Relaxed point defects in HfSn2O6 (Pmmm)

Each is one defect in a periodic cell, named by the atoms that it adds and removes. Nearby atoms may have rearranged, and its site needn't be the most stable one. Unless it was free, the lattice is the bulk crystal's, which may come from another functional.

One interstitial O atom (Hf16O97Sn32, charge -1, atomic moments summing to 0.9 μB), loosely relaxed in r2SCAN:
145
Lattice="6.7746 -6.4091 0 6.7746 6.4091 0 0 0 20.3342" pbc="T T T"
Sn 3.399 -1.601 -0.001
Sn 10.181 -1.601 -0.001
Sn 3.407 1.601 0
Sn 10.174 1.602 -0.002
Sn 6.789 -3.204 0.091
O 3.398 -0.001 1.324
O 10.173 0.001 1.323
O 3.466 3.205 1.309
O 10.101 3.204 1.307
O 6.787 -6.387 2.044
O 6.788 -0.022 2.043
O 5.792 -3.206 2.14
O 7.76 -3.203 2.124
O 6.785 3.204 2.05
Hf 6.782 -4.749 3.33
Hf 6.781 -1.66 3.33
Hf 3.511 -3.204 3.391
Hf 10.069 -3.204 3.394
O 2.096 -1.632 3.384
O 11.473 -1.626 3.385
Hf 3.392 0 3.435
Hf 10.167 0 3.434
O 4.699 1.627 3.384
Hf 6.784 1.596 3.39
O 8.87 1.631 3.385
Hf 6.785 4.813 3.39
O 4.704 -1.525 3.586
O 8.863 -1.534 3.583
O 2.088 1.534 3.581
O 11.478 1.525 3.588
O 6.784 -3.204 4.721
O 0.011 0.009 4.693
O 6.784 -0.009 4.693
O 6.781 3.205 4.71
O 3.393 -3.204 5.489
O 3.395 0.001 5.519
O 10.17 -0.001 5.519
O 3.406 3.204 5.491
O 5.469 -4.804 6.815
O 8.101 -4.804 6.814
Sn 6.784 -3.204 6.776
Sn 3.401 -1.605 6.797
O 5.469 -1.604 6.815
O 8.1 -1.605 6.814
Sn 10.171 -1.604 6.798
Sn 0.01 0.004 6.756
Sn 6.785 -0.004 6.755
Sn 3.396 1.605 6.799
O 5.469 1.601 6.797
O 8.101 1.602 6.794
Sn 10.176 1.605 6.796
Sn 6.783 3.205 6.773
O 5.469 4.808 6.797
O 8.101 4.807 6.794
O 3.392 -3.205 8.117
O 3.396 0 8.122
O 10.171 0.001 8.122
O 3.401 3.205 8.118
O 0.014 0 8.849
O 6.789 0 8.849
O 6.789 -3.204 8.857
O 6.789 3.205 8.852
Sn 6.79 -4.807 10.162
Sn 3.399 -3.205 10.167
O 2.084 -1.603 10.182
O 4.717 -1.603 10.179
Sn 6.79 -1.602 10.162
O 8.859 -1.603 10.183
O 11.493 -1.603 10.177
Sn 3.399 0 10.166
Sn 10.174 0 10.166
O 2.085 1.603 10.183
O 4.718 1.603 10.177
Sn 6.79 1.6 10.158
O 8.858 1.603 10.182
O 11.492 1.603 10.179
Sn 3.4 3.205 10.167
Sn 6.79 4.809 10.158
O 6.787 -3.204 11.485
O 0.012 0 11.483
O 6.787 0 11.483
O 6.787 3.205 11.478
O 3.402 -3.204 12.226
O 3.405 0 12.226
O 10.18 0 12.226
O 3.409 3.205 12.227
O 5.473 -4.805 13.546
O 8.109 -4.806 13.543
Sn 3.406 -1.603 13.532
O 5.472 -1.603 13.546
O 8.109 -1.603 13.543
Sn 10.18 -1.602 13.533
Sn 3.406 1.603 13.533
O 5.473 1.602 13.548
O 8.109 1.602 13.545
Sn 10.18 1.603 13.532
Sn 6.79 3.205 13.541
O 5.473 4.807 13.548
O 8.109 4.808 13.545
Sn 6.789 -3.204 13.554
Sn 0.014 0.002 13.552
Sn 6.789 -0.002 13.552
O 3.401 0 14.849
O 10.175 0 14.849
O 3.402 -3.205 14.85
O 3.399 3.205 14.85
O 6.789 -3.204 15.623
O 0.015 0.009 15.615
O 6.79 -0.009 15.615
O 6.789 3.205 15.604
Hf 3.4 -3.205 16.935
O 2.084 -1.603 16.92
O 4.712 -1.601 16.928
O 8.859 -1.601 16.931
O 11.486 -1.602 16.919
Hf 3.398 0 16.931
Hf 10.173 0 16.931
O 2.085 1.601 16.931
O 4.712 1.603 16.918
Hf 6.786 1.602 16.926
O 8.859 1.602 16.92
O 11.487 1.602 16.928
Hf 3.396 3.205 16.935
Hf 6.786 4.807 16.926
Hf 6.786 -4.795 16.968
Hf 6.786 -1.614 16.968
O 6.785 0.014 18.248
O 6.785 6.395 18.248
O 6.785 -3.204 18.281
O 6.786 3.205 18.251
O 3.397 -3.204 19.003
O 3.403 -0.001 19.004
O 10.178 0.001 19.004
O 3.408 3.204 19.004
O 5.472 -4.816 20.272
O 8.107 -4.818 20.268
O 5.472 -1.593 20.274
O 8.107 -1.591 20.266
Sn 0.013 -0.004 20.316
Sn 6.788 0.004 20.315
O 5.471 1.599 20.303
O 8.105 1.6 20.301
Sn 6.786 3.205 20.332
O 5.471 4.81 20.303
O 8.105 4.81 20.302

One interstitial Hf atom (Hf17O96Sn32, charge +4), loosely relaxed in r2SCAN:
145
Lattice="6.7746 -6.4091 0 6.7746 6.4091 0 0 0 20.3342" pbc="T T T"
Sn 3.375 -1.603 0.012
Sn 10.16 1.545 0.008
Sn 3.385 1.66 0.009
O 5.456 -4.875 0.15
O 5.385 -1.603 0.132
Sn 0.137 0.025 0.085
Sn 6.913 3.179 0.086
O 5.456 1.671 0.15
O 5.582 4.807 0.308
O 3.346 0.037 1.32
O 10.119 3.167 1.32
O 10.11 -3.211 1.415
Hf 8.966 -1.6 1.373
O 10.111 0.008 1.416
O 7.17 -3.032 2.007
O 7.17 -0.173 2.007
O 0.241 0.009 2.106
O 7.016 3.195 2.106
O 4.847 -1.603 3.34
O 4.927 1.529 3.32
O 11.702 1.677 3.319
Hf 7.025 -4.789 3.404
Hf 3.508 -3.205 3.412
O 2.23 -1.602 3.433
O 9.037 -1.602 3.403
O 11.669 -1.602 3.387
Hf 3.509 0 3.412
Hf 7.025 1.584 3.405
O 2.283 1.646 3.472
O 9.057 1.557 3.474
Hf 6.965 4.807 3.465
Hf 6.819 -1.602 3.622
Hf 10.504 0.077 3.552
Hf 3.727 3.129 3.551
O 6.916 -3.243 4.735
O 0.115 0.049 4.696
O 6.914 0.038 4.734
O 6.891 3.156 4.696
O 3.505 -3.215 5.468
O 3.505 0.01 5.468
O 10.306 -0.001 5.523
O 3.531 3.205 5.523
O 5.564 -1.602 6.696
O 5.552 4.806 6.738
O 8.175 4.807 6.723
O 5.55 -4.801 6.778
O 8.188 -4.807 6.793
Sn 6.872 -3.211 6.845
Sn 3.479 -1.602 6.793
O 8.188 -1.602 6.753
Sn 0.091 0.006 6.805
Sn 6.872 0.007 6.845
O 5.549 1.597 6.777
O 8.188 1.602 6.792
Sn 6.866 3.198 6.805
Sn 10.258 -1.602 6.87
Sn 3.481 1.583 6.851
Sn 10.255 1.621 6.851
O 3.461 -3.181 8.111
O 3.461 -0.024 8.111
O 10.223 0.008 8.125
O 3.448 3.196 8.125
O 6.793 -3.194 8.878
O 0.016 0.002 8.852
O 6.793 -0.012 8.878
O 6.791 3.201 8.852
Sn 6.77 -4.807 10.174
Sn 3.383 -3.198 10.176
O 2.063 -1.603 10.15
O 4.702 -1.603 10.206
Sn 6.771 -1.603 10.203
O 8.843 -1.602 10.171
O 11.473 -1.603 10.185
Sn 3.383 -0.007 10.176
Sn 10.158 0.004 10.176
O 2.067 1.596 10.16
O 4.699 1.596 10.194
Sn 6.77 1.602 10.174
O 8.842 1.608 10.16
O 11.474 1.608 10.194
Sn 3.384 3.201 10.176
Sn 6.768 4.806 10.151
O 6.751 -3.21 11.5
O 6.751 0.004 11.5
O 13.524 -0.01 11.474
O 6.749 3.214 11.474
O 10.095 -3.215 12.229
O 3.303 -0.022 12.242
O 10.095 0.009 12.229
O 10.077 3.225 12.243
Sn 6.674 -3.21 13.545
Sn 10.058 -1.603 13.485
Sn 6.674 0.004 13.545
Sn 13.443 0.007 13.506
Sn 3.285 1.583 13.508
Sn 10.06 1.619 13.508
Sn 6.669 3.196 13.506
O 5.353 -4.807 13.566
O 7.991 -4.812 13.58
Sn 3.287 -1.603 13.559
O 5.364 -1.603 13.624
O 7.989 -1.603 13.611
O 5.353 1.601 13.567
O 7.991 1.605 13.58
O 5.354 4.806 13.602
O 7.977 4.806 13.665
O 10.006 -3.202 14.836
O 10.007 -0.004 14.837
O 3.261 0.009 14.888
O 10.035 3.194 14.888
O 13.402 0.04 15.615
O 6.629 3.164 15.616
O 6.651 -3.248 15.656
O 6.649 0.041 15.656
Hf 6.734 4.807 16.712
Hf 9.8 -3.28 16.81
Hf 9.802 0.073 16.812
Hf 6.51 -4.819 16.941
O 4.532 -1.603 16.923
Hf 6.571 -1.603 16.904
O 11.273 -1.604 16.925
Hf 3.26 0 16.946
Hf 6.51 1.613 16.94
O 11.254 1.554 16.882
O 4.479 1.651 16.88
Hf 10.033 3.203 16.945
O 1.92 -1.603 17.012
O 8.637 -1.602 16.971
O 1.835 1.525 17.042
O 8.61 1.676 17.041
O 6.511 -3.223 18.249
O 6.51 0.018 18.248
O 13.161 -0.169 18.345
O 6.384 3.374 18.347
Sn 11.407 -1.605 18.934
O 10.198 -0.002 18.944
O 3.421 3.204 18.943
O 3.414 0.035 19.035
O 10.186 3.169 19.035
O 7.919 -1.603 20.05
O 8.085 -4.737 20.207
O 8.085 1.532 20.207
O 8.137 4.807 20.231
Sn 6.624 -3.224 20.273
Sn 6.623 0.019 20.272

One interstitial Sn atom (Hf16O96Sn33, charge +2), loosely relaxed in r2SCAN:
145
Lattice="6.7746 -6.4091 0 6.7746 6.4091 0 0 0 20.3342" pbc="T T T"
O 3.394 -3.208 1.299
O 10.16 -3.205 1.299
O 3.394 0.004 1.299
O 10.16 0.001 1.299
O 6.76 -3.239 2.031
O 6.76 0.035 2.031
O 13.538 -0.005 2.049
O 6.764 3.21 2.049
Hf 6.761 -4.837 3.35
O 4.691 -1.602 3.347
Hf 6.757 -1.602 3.257
O 8.822 -1.602 3.326
Hf 6.761 1.633 3.35
Hf 10.142 -3.201 3.357
O 2.06 -1.602 3.385
O 11.455 -1.602 3.393
Hf 3.376 -0.001 3.362
Hf 10.141 -0.003 3.357
O 2.056 1.599 3.384
O 4.688 1.611 3.396
O 8.83 1.606 3.384
O 11.462 1.594 3.396
Hf 10.151 3.205 3.362
Hf 6.759 4.807 3.377
O 6.752 -3.165 4.634
O 6.752 -0.039 4.633
O 13.515 -0.01 4.69
O 6.74 3.216 4.69
O 3.399 -3.198 5.454
O 10.043 -3.159 5.462
O 3.399 -0.007 5.454
O 10.044 -0.045 5.463
O 8.022 -4.821 6.638
Sn 6.616 -3.299 6.605
Sn 6.616 0.095 6.605
O 8.022 1.617 6.637
O 5.351 -4.891 6.688
Sn 3.293 1.62 6.738
Sn 10.067 1.585 6.738
O 5.351 1.687 6.688
Sn 3.335 -1.602 6.764
O 5.422 -1.602 6.811
Sn 10.167 -1.602 6.78
Sn 13.521 -0.017 6.756
Sn 6.746 3.222 6.756
O 5.43 4.807 6.799
O 8.058 4.807 6.752
O 7.986 -1.602 7.034
O 10.073 -3.2 8.108
O 3.282 0.024 8.063
O 10.072 -0.004 8.109
O 10.057 3.181 8.063
O 6.756 -3.457 8.646
O 6.757 0.253 8.646
O 0.006 -0.004 8.832
O 6.78 3.21 8.832
Sn 7.438 -1.602 9.064
O 4.462 -1.602 10.025
O 11.538 -1.602 10.118
Sn 3.226 0.032 10.109
O 4.698 1.532 10.118
O 11.473 1.673 10.118
Sn 10.001 3.173 10.109
Sn 6.759 -4.839 10.159
O 1.98 -1.602 10.198
O 9.055 -1.602 10.222
Sn 10.289 0.031 10.176
O 8.823 1.535 10.194
Sn 6.758 1.635 10.159
O 2.049 1.671 10.194
Sn 3.514 3.174 10.176
Sn 6.758 4.807 10.158
Sn 6 -1.602 11.288
O 13.526 -0.003 11.483
O 6.75 3.209 11.483
O 6.784 -3.434 11.656
O 6.784 0.231 11.657
O 3.515 -3.177 12.181
O 3.514 -0.027 12.181
O 10.255 0.021 12.227
O 3.481 3.184 12.227
O 5.56 -1.602 13.314
Sn 3.369 -1.602 13.539
O 8.135 -1.602 13.504
Sn 10.217 -1.602 13.535
Sn 3.492 1.582 13.547
Sn 10.267 1.623 13.547
O 8.114 4.807 13.504
O 8.208 -4.899 13.593
Sn 0.025 -0.016 13.558
O 8.208 1.696 13.594
Sn 6.8 3.222 13.558
O 5.491 4.807 13.561
O 5.535 -4.816 13.665
Sn 6.954 -3.302 13.698
Sn 6.954 0.099 13.698
O 5.535 1.613 13.664
O 3.498 -3.167 14.834
O 10.158 -3.204 14.837
O 3.498 -0.037 14.835
O 10.159 0.001 14.836
O 0.046 -0.006 15.619
O 6.82 3.211 15.619
O 6.815 -3.174 15.67
O 6.815 -0.03 15.67
Hf 3.419 -3.202 16.941
O 2.105 -1.602 16.901
O 8.87 -1.602 16.942
O 11.501 -1.602 16.905
Hf 3.419 -0.002 16.941
Hf 10.184 0 16.929
O 2.098 1.594 16.909
O 4.731 1.606 16.916
O 8.873 1.611 16.909
O 11.505 1.6 16.916
Hf 3.409 3.205 16.929
Hf 6.801 4.807 16.932
Hf 6.8 -4.836 16.968
O 4.739 -1.602 16.959
Hf 6.804 -1.602 17.042
Hf 6.8 1.632 16.968
O 6.799 -3.231 18.277
O 0.023 -0.01 18.261
O 6.799 0.027 18.277
O 6.798 3.215 18.262
O 3.404 -3.202 18.997
O 3.404 -0.002 18.997
O 10.17 0.001 18.994
O 3.395 3.204 18.994
O 5.461 -4.815 20.31
O 8.102 -4.815 20.321
Sn 6.781 -3.216 20.323
Sn 3.398 -1.602 20.321
O 5.469 -1.602 20.321
O 8.094 -1.602 20.326
Sn 10.166 -1.602 20.314
Sn 0.007 -0.005 20.324
Sn 6.781 0.012 20.323
Sn 3.395 1.604 20.315
O 5.461 1.611 20.31
O 8.102 1.61 20.321
Sn 10.17 1.602 20.315
Sn 6.781 3.21 20.324
O 5.46 4.807 20.317
O 8.104 4.807 20.327

One interstitial Sn atom (Hf16O96Sn33, charge +3, atomic moments summing to 0.9 μB), loosely relaxed in r2SCAN:
145
Lattice="6.7746 -6.4091 0 6.7746 6.4091 0 0 0 20.3342" pbc="T T T"
Sn 3.399 -1.602 0.004
O 8.105 4.807 0.009
O 10.145 -3.196 1.288
O 3.373 0.008 1.303
O 10.145 -0.008 1.288
O 10.148 3.197 1.303
O 6.721 -3.221 2.038
O 6.721 0.018 2.038
O 13.487 -0.017 2.056
O 6.712 3.222 2.056
Hf 6.687 -4.83 3.338
Hf 10.074 -3.206 3.321
Hf 6.682 -1.602 3.293
Hf 10.074 0.002 3.321
Hf 6.687 1.626 3.338
O 1.989 -1.602 3.406
O 4.616 -1.602 3.368
O 8.754 -1.602 3.381
O 11.385 -1.602 3.421
Hf 3.305 0.003 3.357
O 1.984 1.606 3.384
O 4.617 1.612 3.376
O 8.759 1.599 3.384
O 11.391 1.593 3.376
Hf 10.08 3.202 3.357
Hf 6.69 4.807 3.389
O 6.627 -3.194 4.653
O 6.627 -0.01 4.653
O 13.425 0.008 4.713
O 6.65 3.197 4.713
O 10.049 -3.211 5.45
O 10.048 0.008 5.45
O 3.302 0.023 5.452
O 10.076 3.182 5.452
Sn 6.474 -3.272 6.638
Sn 10.157 -1.602 6.637
Sn 6.474 0.068 6.638
O 7.91 -4.767 6.693
Sn 3.223 -1.602 6.717
O 7.91 1.563 6.693
O 7.964 4.807 6.741
O 5.284 -1.602 6.781
O 7.921 -1.602 6.774
Sn 13.452 0.001 6.771
Sn 3.177 1.625 6.754
Sn 9.952 1.58 6.754
Sn 6.677 3.204 6.771
O 5.246 -4.887 6.853
O 5.246 1.683 6.854
O 5.372 4.807 6.87
O 3.16 0.025 8.043
O 9.935 3.181 8.043
O 9.803 -3.063 8.158
O 9.804 -0.14 8.158
O 6.768 -3.208 8.742
O 6.769 0.003 8.743
O 6.796 -6.375 8.847
Sn 7.956 -1.603 8.81
O 6.796 3.171 8.847
O 4.552 -1.602 9.842
O 4.702 1.522 10.048
O 11.476 1.683 10.048
O 11.53 -1.602 10.062
Sn 3.229 0.031 10.062
Sn 10.005 3.174 10.062
Sn 6.769 -4.752 10.156
O 2.009 -1.602 10.239
Sn 10.309 0.031 10.238
Sn 6.769 1.548 10.156
Sn 3.535 3.175 10.238
Sn 6.769 4.807 10.154
O 8.837 1.522 10.258
O 2.062 1.683 10.259
O 8.987 -1.602 10.457
O 6.742 -6.376 11.461
Sn 5.563 -1.601 11.505
O 6.741 3.172 11.461
O 6.769 -3.2 11.561
O 6.769 -0.004 11.561
O 3.744 -3.058 12.143
O 3.745 -0.147 12.143
O 10.384 0.026 12.256
O 3.609 3.18 12.257
O 8.298 -4.888 13.442
O 8.297 1.684 13.443
O 8.169 4.807 13.432
O 5.624 -1.602 13.539
O 8.26 -1.602 13.521
Sn 0.091 0.002 13.536
Sn 3.592 1.58 13.547
Sn 10.367 1.625 13.547
Sn 6.865 3.203 13.537
O 5.634 -4.766 13.609
Sn 10.32 -1.602 13.578
O 5.634 1.562 13.609
O 5.579 4.807 13.568
Sn 7.071 -3.272 13.666
Sn 3.381 -1.602 13.669
Sn 7.071 0.068 13.666
O 10.247 0.023 14.844
O 3.472 3.182 14.844
O 3.496 -3.214 14.85
O 3.495 0.009 14.85
O 0.132 0.01 15.592
O 6.906 3.195 15.593
O 6.931 -3.198 15.652
O 6.931 -0.006 15.652
O 2.176 -1.602 16.876
O 4.806 -1.602 16.91
O 8.945 -1.602 16.927
O 11.572 -1.602 16.889
Hf 10.255 0.003 16.937
O 2.169 1.593 16.929
O 4.802 1.599 16.914
O 8.943 1.612 16.928
O 11.576 1.606 16.915
Hf 3.481 3.202 16.937
Hf 6.871 4.807 16.914
Hf 6.874 -4.83 16.97
Hf 3.488 -3.207 16.979
Hf 6.878 -1.602 17.006
Hf 3.488 0.003 16.979
Hf 6.874 1.626 16.97
O 0.075 -0.02 18.249
O 6.85 3.225 18.249
O 6.84 -3.217 18.267
O 6.84 0.013 18.267
O 3.421 -3.196 19.011
O 3.421 -0.008 19.011
O 10.191 0.006 18.993
O 3.417 3.199 18.993
O 5.464 -4.813 20.298
O 8.102 -4.813 20.331
Sn 6.782 -3.21 20.321
O 5.466 -1.602 20.314
O 8.1 -1.602 20.328
Sn 10.17 -1.602 20.293
Sn 0.007 -0.006 20.32
Sn 6.782 0.006 20.321
Sn 3.397 1.604 20.316
O 5.464 1.609 20.298
O 8.103 1.609 20.331
Sn 10.172 1.601 20.316
Sn 6.782 3.211 20.32
O 5.461 4.807 20.296

O in place of one Hf atom (Hf15O97Sn32, charge -2), loosely relaxed in r2SCAN:
144
Lattice="6.7746 -6.4091 0 6.7746 6.4091 0 0 0 20.3342" pbc="T T T"
Sn 6.797 -3.217 0.008
Sn 6.809 -0.011 0.009
Sn 10.205 1.59 0.002
O 3.456 -3.219 1.326
O 3.401 -0.025 1.288
O 10.204 -0.013 1.312
O 3.414 3.195 1.291
O 6.838 6.142 1.899
O 6.745 -3.051 1.95
O 6.84 0.021 2.047
O 6.812 3.178 2.03
Hf 6.764 4.833 3.26
Hf 3.45 -3.159 3.427
Hf 6.774 -1.739 3.362
O 4.702 -1.583 3.389
O 8.871 -1.635 3.387
O 11.482 -1.632 3.382
Hf 10.132 -0.105 3.404
Hf 3.34 0.037 3.385
O 2.162 1.576 3.431
O 4.761 1.58 3.376
Hf 6.817 1.57 3.397
O 8.961 1.608 3.36
Hf 3.336 3.116 3.394
O 2.095 -1.652 3.46
O 11.557 1.452 3.68
O 6.197 -5.099 4.099
O 6.829 0.044 4.731
O 13.23 0.011 4.725
O 6.79 3.194 4.704
O 6.767 -2.87 4.898
O 3.39 -3.187 5.509
O 10.156 -3.189 5.504
O 3.398 0.004 5.496
O 10.099 -0.017 5.512
Sn 6.749 3.22 6.744
O 8.044 4.863 6.734
O 8.05 -4.804 6.81
Sn 6.744 -3.167 6.813
Sn 3.361 -1.578 6.807
Sn 10.122 -1.599 6.821
Sn 6.756 0.01 6.763
Sn 13.488 0.044 6.844
Sn 3.351 1.611 6.783
O 5.43 1.618 6.828
O 8.072 1.627 6.837
Sn 10.127 1.61 6.799
O 5.429 4.823 6.837
O 5.412 -4.778 6.889
O 8.083 -1.561 6.972
O 5.41 -1.548 6.956
O 10.136 -3.21 8.128
O 3.308 0.025 8.128
O 10.172 0.019 8.133
O 10.093 3.225 8.123
O 6.773 3.232 8.85
O 6.765 -6.395 8.896
O 6.767 -3.203 8.889
O 6.763 0.031 8.869
Sn 6.758 -4.788 10.196
Sn 10.148 -3.197 10.168
O 2.054 -1.591 10.203
O 4.688 -1.591 10.175
Sn 6.761 -1.578 10.156
O 8.834 -1.592 10.196
O 11.466 -1.596 10.183
Sn 3.374 0.012 10.166
Sn 10.151 0.01 10.169
O 2.053 1.612 10.214
O 4.69 1.613 10.179
Sn 6.761 1.62 10.152
O 8.833 1.612 10.196
O 11.466 1.616 10.19
Sn 10.148 3.215 10.164
Sn 6.758 4.812 10.177
O 6.759 -3.18 11.495
O 6.762 0.017 11.486
O 13.531 0.006 11.496
O 6.761 3.208 11.485
O 3.392 -3.199 12.223
O 3.395 0.006 12.223
O 10.169 0.007 12.225
O 3.395 3.21 12.224
O 5.463 -4.802 13.545
O 8.097 -4.802 13.531
Sn 3.393 -1.598 13.529
O 5.46 -1.597 13.542
O 8.101 -1.598 13.529
Sn 10.168 -1.597 13.531
Sn 6.78 0.001 13.547
Sn 3.393 1.606 13.531
O 5.462 1.605 13.549
O 8.099 1.605 13.537
Sn 10.169 1.608 13.534
Sn 6.78 3.207 13.548
O 5.462 4.808 13.538
O 8.099 4.808 13.524
Sn 6.779 -3.197 13.556
Sn 0.005 0.002 13.555
O 3.396 -3.2 14.842
O 3.387 0.001 14.838
O 10.17 0.002 14.841
O 3.392 3.208 14.839
O 6.792 -3.196 15.606
O 0.019 -0.008 15.6
O 6.793 -0.017 15.6
O 6.792 3.209 15.595
Hf 6.793 -4.805 16.936
Hf 3.408 -3.209 16.936
O 2.091 -1.61 16.906
O 4.718 -1.603 16.906
O 8.865 -1.605 16.912
O 11.493 -1.605 16.898
Hf 3.4 -0.002 16.933
Hf 10.178 -0.002 16.936
O 2.089 1.601 16.895
O 4.717 1.597 16.885
Hf 6.792 1.593 16.92
O 8.866 1.601 16.895
O 11.495 1.597 16.892
Hf 3.405 3.201 16.933
Hf 6.792 4.798 16.945
Hf 6.792 -1.603 16.967
O 6.793 -3.217 18.239
O 0.025 -0.002 18.221
O 6.803 0.018 18.237
O 6.79 3.18 18.222
O 3.43 -3.229 18.988
O 3.409 -0.001 18.978
O 10.191 -0.001 18.986
O 3.415 3.186 18.978
O 5.48 -4.831 20.243
O 8.127 -4.816 20.231
O 5.474 -1.582 20.193
O 8.14 -1.592 20.215
O 5.473 4.771 20.187
O 8.147 4.759 20.178
Sn 3.427 -1.618 20.315
Sn 10.197 -1.615 20.316
Sn 0.039 -0.015 20.297
Sn 3.407 1.59 20.326
O 5.481 1.59 20.287
O 8.134 1.598 20.283
Sn 6.801 3.194 20.314

O in place of one Hf atom (Hf15O97Sn32, charge -4), loosely relaxed in r2SCAN:
144
Lattice="6.7746 -6.4091 0 6.7746 6.4091 0 0 0 20.3342" pbc="T T T"
Sn 6.773 -3.202 0.004
Sn 3.406 -1.577 0.034
Sn 0.033 0 0.012
Sn 6.778 -0.003 0.006
Sn 10.179 1.609 0.013
Sn 6.78 3.203 0.005
Sn 3.406 1.577 0.108
O 3.461 -0.032 1.244
O 3.423 -3.214 1.28
O 10.185 -0.003 1.281
O 3.542 3.267 1.255
O 6.605 -3.163 2.009
O 6.759 -0.012 2.031
O 13.496 -0.032 2.04
O 6.767 3.195 2.012
O 8.676 -4.514 2.519
Hf 6.784 -4.815 3.382
Hf 3.371 -3.109 3.407
Hf 6.683 -1.595 3.391
O 8.821 -1.611 3.393
O 11.431 -1.645 3.415
Hf 10.148 -0.027 3.405
Hf 6.718 1.598 3.389
O 8.847 1.556 3.389
O 11.491 1.55 3.41
O 4.799 1.798 3.352
Hf 3.361 3.081 3.415
O 8.701 4.582 3.403
Hf 6.786 4.789 3.403
O 4.783 -1.795 3.556
O 2.057 1.383 3.922
O 6.847 -3.235 4.735
O 6.783 0.007 4.744
O 13.451 -0.03 4.745
O 6.754 3.178 4.767
O 10.164 -0.022 5.523
O 3.399 3.199 5.539
O 10.138 3.159 5.531
O 3.443 -0.02 5.591
Sn 6.797 -3.224 6.769
Sn 3.403 -1.601 6.753
Sn 10.174 -1.628 6.803
Sn 6.764 -0.015 6.77
Sn 3.402 1.552 6.773
Sn 10.166 1.587 6.801
Sn 6.786 3.19 6.78
Sn 6.783 6.393 6.768
O 5.463 -4.82 6.865
O 8.087 -4.824 6.886
O 5.491 -1.642 6.877
O 8.105 -1.609 6.864
O 5.483 1.6 6.911
O 8.099 1.576 6.879
O 5.462 4.794 6.89
O 8.085 4.789 6.874
O 3.394 -3.208 8.137
O 10.175 -0.017 8.142
O 3.386 3.173 8.141
O 3.398 -0.026 8.192
O 6.795 -3.221 8.882
O 6.786 -0.02 8.883
O 6.796 3.191 8.887
O 6.784 6.394 8.882
Sn 6.793 -4.822 10.165
Sn 3.399 -3.212 10.163
O 2.079 -1.619 10.246
O 4.724 -1.622 10.241
Sn 6.789 -1.62 10.166
O 8.859 -1.613 10.215
O 11.494 -1.615 10.213
Sn 3.401 -0.012 10.182
Sn 10.176 -0.011 10.17
O 2.08 1.595 10.242
O 4.724 1.597 10.238
Sn 6.788 1.586 10.165
O 8.859 1.589 10.213
O 11.494 1.591 10.211
Sn 3.4 3.19 10.166
Sn 6.793 4.792 10.168
O 6.79 -3.219 11.5
O 6.796 -0.014 11.499
O 6.788 3.189 11.501
O 6.782 6.397 11.5
O 3.404 -3.219 12.233
O 3.405 -0.008 12.237
O 10.179 -0.011 12.233
O 3.403 3.196 12.234
O 5.473 -4.815 13.548
O 8.108 -4.814 13.549
Sn 3.406 -1.613 13.538
O 5.474 -1.61 13.543
O 8.11 -1.609 13.545
Sn 10.181 -1.615 13.539
Sn 3.406 1.595 13.544
O 5.474 1.594 13.548
O 8.11 1.594 13.549
Sn 10.181 1.594 13.538
O 5.473 4.8 13.544
O 8.109 4.799 13.544
Sn 6.789 -3.211 13.552
Sn 0.015 -0.008 13.553
Sn 6.789 -0.008 13.552
Sn 6.789 3.198 13.553
O 3.405 -3.215 14.847
O 3.402 -0.011 14.838
O 10.178 -0.009 14.844
O 3.406 3.2 14.85
O 6.785 -3.206 15.599
O 0.008 -0.009 15.6
O 6.792 -0.007 15.599
O 6.787 3.204 15.6
Hf 6.792 -4.811 16.945
O 2.082 -1.613 16.883
O 4.717 -1.608 16.893
O 8.86 -1.607 16.897
O 11.49 -1.604 16.911
Hf 10.171 -0.003 16.941
O 2.082 1.604 16.868
O 4.719 1.6 16.886
Hf 6.785 1.599 16.945
O 8.86 1.6 16.89
O 11.49 1.597 16.901
Hf 3.4 -3.206 16.957
Hf 6.785 -1.607 16.95
Hf 3.395 -0.002 16.958
Hf 3.399 3.195 16.971
Hf 6.789 4.804 16.955
O 6.795 -3.211 18.224
O 0.033 0.002 18.226
O 6.812 -0.001 18.225
O 6.8 3.196 18.225
O 3.376 0.012 18.941
O 3.395 -3.2 18.985
O 10.162 0.007 18.974
O 3.387 3.184 18.985
O 5.468 -4.822 20.225
O 8.095 -4.789 20.223
O 5.483 -1.606 20.164
O 5.487 1.602 20.201
O 5.484 4.826 20.19
O 8.099 4.796 20.237
O 8.115 -1.604 20.273
Sn 10.193 -1.599 20.318
O 8.113 1.594 20.262
